Relaxed structures: Fm-3m NaCl(100) on F-43m ZnTe(100)

5 cells of NaCl(100) on 4 of ZnTe(100), with [031] along [01-1]; the film is strained by −2.0% and −2.0% in the plane and +1.0% along its normal. The learned potential PET-MAD placed the film on the substrate, for up to three pairs of terminations. DFT then relaxed up to 6 Å on each side of the interface, with the rest of the substrate held and the rest of the film rigid, and the same atoms of each slab alone.

The interface (35 Cl, 35 Na, 24 Te and 24 Zn atoms), relaxed in r2SCAN+rVV10:
118
Lattice="0 8.606 0 -8.606 0 0 0 0 50.4" pbc="T T F"
Zn -0.003 0.005 7.344
Zn -4.306 4.308 7.344
Te -4.299 1.874 7.388
Te -8.604 2.439 7.392
Te -8.602 6.177 7.388
Te -4.301 6.742 7.392
Zn -6.45 2.152 8.981
Zn -2.15 2.154 8.983
Zn -6.452 6.457 8.983
Zn -2.147 6.455 8.981
Te -6.468 0.002 10.519
Te -2.138 0 10.518
Te -6.441 4.303 10.518
Te -2.165 4.304 10.519
Zn -4.303 0 12.043
Zn 0 0 12.043
Zn -4.303 4.303 12.043
Zn 0 4.303 12.043
Te -4.303 2.151 13.565
Te 0 2.151 13.565
Te -4.303 6.455 13.565
Te 0 6.455 13.565
Zn -6.455 2.151 15.086
Zn -2.151 2.151 15.086
Zn -6.455 6.455 15.086
Zn -2.151 6.455 15.086
Te -6.455 0 16.607
Te -2.151 0 16.607
Te -6.455 4.303 16.607
Te -2.151 4.303 16.607
Zn -4.303 0 18.129
Zn 0 0 18.129
Zn -4.303 4.303 18.129
Zn 0 4.303 18.129
Te -4.307 2.141 19.628
Te 0 2.162 19.628
Te -8.594 6.444 19.66
Te -4.313 6.465 19.659
Zn -2.154 2.155 21.146
Zn -6.458 2.145 21.156
Zn -6.452 6.45 21.224
Zn -2.151 6.46 21.174
Te -1.808 0.018 22.705
Te -2.499 4.298 22.702
Te -6.597 0.03 22.765
Te -6.314 4.258 22.766
Zn -4.19 0.37 23.343
Zn -0.119 3.955 23.347
Cl -3.937 1.286 25.755
Cl -0.401 3.11 25.784
Na -3.086 3.977 25.947
Na -1.26 0.424 25.954
Na -6.469 2.204 26.077
Cl -2.175 6.503 26.206
Na -8.165 5.724 26.296
Na -4.789 7.291 26.297
Cl -5.63 4.77 26.368
Cl -7.322 8.249 26.373
Cl -1.345 0.516 28.9
Cl -3.003 3.891 28.898
Na -3.905 1.354 28.988
Cl -6.474 2.205 28.96
Na -0.44 3.055 28.981
Na -5.591 4.784 29.048
Cl -8.208 5.624 29.034
Na -2.174 6.506 28.967
Cl -4.745 7.392 29.035
Na -7.362 8.233 29.051
Na -1.313 0.483 31.797
Cl -3.895 1.344 31.797
Na -6.476 2.204 31.797
Cl -0.452 3.065 31.797
Na -3.034 3.926 31.797
Cl -5.616 4.786 31.797
Na -8.198 5.647 31.797
Cl -2.173 6.508 31.797
Na -4.755 7.368 31.797
Cl -7.337 8.229 31.797
Cl -1.313 0.483 34.601
Na -3.895 1.344 34.601
Cl -6.476 2.204 34.601
Na -0.452 3.065 34.601
Cl -3.034 3.926 34.601
Na -5.616 4.786 34.601
Cl -8.198 5.647 34.601
Na -2.173 6.508 34.601
Cl -4.755 7.368 34.601
Na -7.337 8.229 34.601
Na -1.313 0.483 37.404
Cl -3.895 1.344 37.404
Na -6.476 2.204 37.404
Cl -0.452 3.065 37.404
Na -3.034 3.926 37.404
Cl -5.616 4.786 37.404
Na -8.198 5.647 37.404
Cl -2.173 6.508 37.404
Na -4.755 7.368 37.404
Cl -7.337 8.229 37.404
Cl -1.308 0.484 40.194
Na -3.883 1.349 40.223
Cl -6.471 2.206 40.194
Na -0.441 3.07 40.223
Cl -3.029 3.927 40.194
Na -5.604 4.792 40.223
Cl -8.193 5.648 40.194
Na -2.162 6.513 40.223
Cl -4.75 7.369 40.194
Na -7.325 8.234 40.223
Na -1.307 0.484 42.951
Na -6.471 2.205 42.951
Na -3.028 3.926 42.951
Na -8.192 5.647 42.951
Na -4.75 7.369 42.951
Cl -3.89 1.343 43.066
Cl -0.448 3.064 43.066
Cl -5.611 4.786 43.066
Cl -2.169 6.507 43.066
Cl -7.332 8.228 43.066

The strained slab of Fm-3m NaCl(100) alone (35 Cl and 35 Na atoms), relaxed in r2SCAN+rVV10:
70
Lattice="0 8.606 0 -8.606 0 0 0 0 30.24" pbc="T T F"
Cl -3.891 1.352 6.663
Cl -0.449 3.071 6.661
Cl -5.612 4.793 6.66
Cl -2.169 6.514 6.661
Cl -7.331 8.236 6.658
Na -1.309 0.489 6.776
Na -6.473 2.212 6.776
Na -3.03 3.934 6.78
Na -8.194 5.654 6.777
Na -4.75 7.375 6.777
Cl -1.315 0.489 9.524
Na -3.895 1.35 9.49
Cl -6.48 2.211 9.526
Na -0.455 3.072 9.485
Cl -3.035 3.931 9.527
Na -5.617 4.793 9.49
Cl -8.199 5.654 9.524
Na -2.174 6.514 9.496
Cl -4.756 7.373 9.525
Na -7.338 8.234 9.486
Na -1.319 0.489 12.313
Cl -3.901 1.35 12.313
Na -6.483 2.21 12.313
Cl -0.459 3.071 12.313
Na -3.041 3.932 12.313
Cl -5.622 4.792 12.313
Na -8.204 5.653 12.313
Cl -2.18 6.513 12.313
Na -4.762 7.374 12.313
Cl -7.343 8.235 12.313
Cl -1.319 0.489 15.117
Na -3.901 1.35 15.117
Cl -6.483 2.21 15.117
Na -0.459 3.071 15.117
Cl -3.041 3.932 15.117
Na -5.622 4.792 15.117
Cl -8.204 5.653 15.117
Na -2.18 6.513 15.117
Cl -4.762 7.374 15.117
Na -7.343 8.235 15.117
Na -1.319 0.489 17.92
Cl -3.901 1.35 17.92
Na -6.483 2.21 17.92
Cl -0.459 3.071 17.92
Na -3.041 3.932 17.92
Cl -5.622 4.792 17.92
Na -8.204 5.653 17.92
Cl -2.18 6.513 17.92
Na -4.762 7.374 17.92
Cl -7.343 8.235 17.92
Cl -1.314 0.49 20.71
Na -3.889 1.355 20.74
Cl -6.478 2.211 20.71
Na -0.447 3.076 20.74
Cl -3.036 3.933 20.71
Na -5.611 4.797 20.74
Cl -8.199 5.654 20.71
Na -2.168 6.519 20.74
Cl -4.757 7.375 20.71
Na -7.332 8.24 20.74
Na -1.314 0.49 23.467
Na -6.477 2.211 23.467
Na -3.035 3.932 23.467
Na -8.198 5.653 23.467
Na -4.756 7.375 23.467
Cl -3.896 1.349 23.582
Cl -0.454 3.07 23.582
Cl -5.618 4.792 23.582
Cl -2.175 6.513 23.582
Cl -7.339 8.234 23.582

The interface (35 Cl, 35 Na, 24 Te and 24 Zn atoms), relaxed in r2SCAN+rVV10:
118
Lattice="0 8.606 0 -8.606 0 0 0 0 53.76" pbc="T T F"
Te -4.298 2.135 7.396
Te -8.601 6.438 7.396
Zn -5.872 2.158 9.322
Zn -2.727 2.161 9.327
Zn -7.03 6.464 9.327
Zn -1.569 6.461 9.322
Te -6.455 0.009 10.718
Te -2.15 0.004 10.716
Te -6.453 4.307 10.716
Te -2.152 4.312 10.718
Zn 0 0.021 12.257
Zn -8.605 4.281 12.254
Zn -4.303 4.324 12.257
Zn -4.302 8.584 12.254
Te -4.303 2.151 13.768
Te 0 2.151 13.768
Te -4.303 6.455 13.768
Te 0 6.455 13.768
Zn -6.455 2.151 15.29
Zn -2.151 2.151 15.29
Zn -6.455 6.455 15.29
Zn -2.151 6.455 15.29
Te -6.455 0 16.811
Te -2.151 0 16.811
Te -6.455 4.303 16.811
Te -2.151 4.303 16.811
Zn -4.303 0 18.332
Zn 0 0 18.332
Zn -4.303 4.303 18.332
Zn 0 4.303 18.332
Te -4.303 2.151 19.854
Te 0 2.151 19.854
Te -4.303 6.455 19.854
Te 0 6.455 19.854
Zn -2.174 2.15 21.37
Zn -6.432 2.163 21.375
Zn -2.133 6.45 21.365
Zn -6.475 6.458 21.375
Te -6.488 0.008 22.909
Te -6.404 4.312 22.92
Te -2.111 4.304 22.893
Te -2.194 8.599 22.888
Zn -0.053 0.584 24.291
Zn -8.551 3.709 24.298
Zn -4.231 4.896 24.328
Zn -4.347 8.034 24.32
Te -0.16 2.146 26.217
Te -4.22 6.474 26.251
Cl -8.28 6.795 29.393
Cl -4.825 8.523 29.435
Na -7.409 0.773 29.525
Cl -1.402 1.615 29.549
Cl -6.548 3.357 29.456
Cl -3.107 5.047 29.489
Na -5.704 5.937 29.51
Na -2.252 7.636 29.539
Na -3.976 2.486 29.584
Na -0.523 4.207 29.573
Cl -7.408 0.767 32.3
Na -1.388 1.625 32.323
Cl -3.976 2.486 32.328
Na -6.554 3.353 32.289
Cl -0.527 4.216 32.319
Na -3.117 5.069 32.301
Cl -5.698 5.936 32.292
Na -8.274 6.797 32.267
Cl -2.251 7.646 32.308
Na -4.83 8.51 32.281
Na -7.415 0.769 35.111
Cl -1.391 1.629 35.111
Na -3.973 2.49 35.111
Cl -6.555 3.351 35.111
Na -0.531 4.211 35.111
Cl -3.112 5.072 35.111
Na -5.694 5.932 35.111
Cl -8.276 6.793 35.111
Na -2.252 7.654 35.111
Cl -4.834 8.514 35.111
Cl -7.415 0.769 37.915
Na -1.391 1.629 37.915
Cl -3.973 2.49 37.915
Na -6.555 3.351 37.915
Cl -0.531 4.211 37.915
Na -3.112 5.072 37.915
Cl -5.694 5.932 37.915
Na -8.276 6.793 37.915
Cl -2.252 7.654 37.915
Na -4.834 8.514 37.915
Na -7.415 0.769 40.718
Cl -1.391 1.629 40.718
Na -3.973 2.49 40.718
Cl -6.555 3.351 40.718
Na -0.531 4.211 40.718
Cl -3.112 5.072 40.718
Na -5.694 5.932 40.718
Cl -8.276 6.793 40.718
Na -2.252 7.654 40.718
Cl -4.834 8.514 40.718
Cl -7.41 0.77 43.508
Na -1.38 1.635 43.538
Cl -3.968 2.491 43.508
Na -6.543 3.356 43.538
Cl -0.526 4.212 43.508
Na -3.101 5.077 43.538
Cl -5.689 5.934 43.508
Na -8.264 6.798 43.538
Cl -2.247 7.655 43.508
Na -4.822 8.519 43.538
Na -7.41 0.769 46.265
Na -3.967 2.491 46.265
Na -0.525 4.212 46.265
Na -5.689 5.933 46.265
Na -2.246 7.654 46.265
Cl -1.387 1.629 46.38
Cl -6.55 3.35 46.38
Cl -3.108 5.071 46.38
Cl -8.271 6.792 46.38
Cl -4.829 8.514 46.38
